Relaxed crystal structures

Zr8C2O (C2/m), relaxed in r2SCAN+rVV10:
{"group": "C2/m", "cell": {"a": 10.416, "b": 7.725, "c": 4.924, "beta": 90.86}, "sites": [["Zr", "4i", 0.175, 0, 0.7387], ["Zr", "4i", 0.3914, 0, 0.247], ["Zr", "8j", 0.104, 0.211, 0.241], ["C", "4i", 0.3865, 0, 0.7444], ["O", "2a", 0, 0, 0]]}

Zr2NiAs2 (P63/mmc), relaxed in r2SCAN+rVV10:
{"group": "P6_3/mmc", "cell": {"a": 3.899, "c": 13.189}, "sites": [["Zr", "4f", "1/3", "2/3", 0.6122], ["Ni", "2b", 0, 0, 0.25], ["As", "2a", 0, 0, 0], ["As", "2c", "1/3", "2/3", 0.25]]}

Zr2RuGa3 (P63/mmc), relaxed in r2SCAN+rVV10:
{"group": "P6_3/mmc", "cell": {"a": 5.225, "c": 8.394}, "sites": [["Zr", "4f", "1/3", "2/3", 0.0574], ["Ru", "2a", 0, 0, 0], ["Ga", "6h", 0.8319, 0.6638, 0.25]]}

LaZrRh (P4/nmm), relaxed in r2SCAN+rVV10:
{"group": "P4/nmm", "origin": 2, "cell": {"a": 4.707, "c": 6.609}, "sites": [["La", "2c", 0.25, 0.25, 0.3826], ["Zr", "2a", 0.75, 0.25, 0], ["Rh", "2c", 0.25, 0.25, 0.8054]]}

Zr3SiO (Cmcm), relaxed in r2SCAN+rVV10:
{"group": "Cmcm", "cell": {"a": 3.502, "b": 11.032, "c": 8.481}, "sites": [["Zr", "4c", 0, 0.0591, 0.25], ["Zr", "8f", 0, 0.362, 0.0551], ["Si", "4c", 0, 0.7443, 0.25], ["O", "4a", 0, 0, 0]]}

ScZr2Si2 (P4/mbm), relaxed in r2SCAN+rVV10:
{"group": "P4/mbm", "cell": {"a": 7.067, "c": 3.741}, "sites": [["Sc", "2a", 0, 0, 0], ["Zr", "4h", 0.1709, 0.6709, 0.5], ["Si", "4g", 0.3765, 0.8765, 0]]}

Zr3Si2 (P4/mbm), relaxed in r2SCAN+rVV10:
{"group": "P4/mbm", "cell": {"a": 7.094, "c": 3.694}, "sites": [["Zr", "2a", 0, 0, 0], ["Zr", "4h", 0.174, 0.674, 0.5], ["Si", "4g", 0.378, 0.878, 0]]}

LaZrRh (I4/mmm), relaxed in r2SCAN+rVV10:
{"group": "I4/mmm", "cell": {"a": 4.582, "c": 13.853}, "sites": [["La", "4e", 0, 0, 0.3114], ["Zr", "4c", 0, 0.5, 0], ["Rh", "4e", 0, 0, 0.1135]]}
